Relaxed crystal structures

ZnBeGe2N4 (I-42m), relaxed in r2SCAN:
{"group": "I-42m", "cell": {"a": 4.34, "c": 8.624}, "sites": [["Zn", "2a", 0, 0, 0], ["Be", "2b", 0, 0, 0.5], ["Ge", "4d", 0, 0.5, 0.25], ["N", "8i", 0.2267, 0.2267, 0.3738]]}
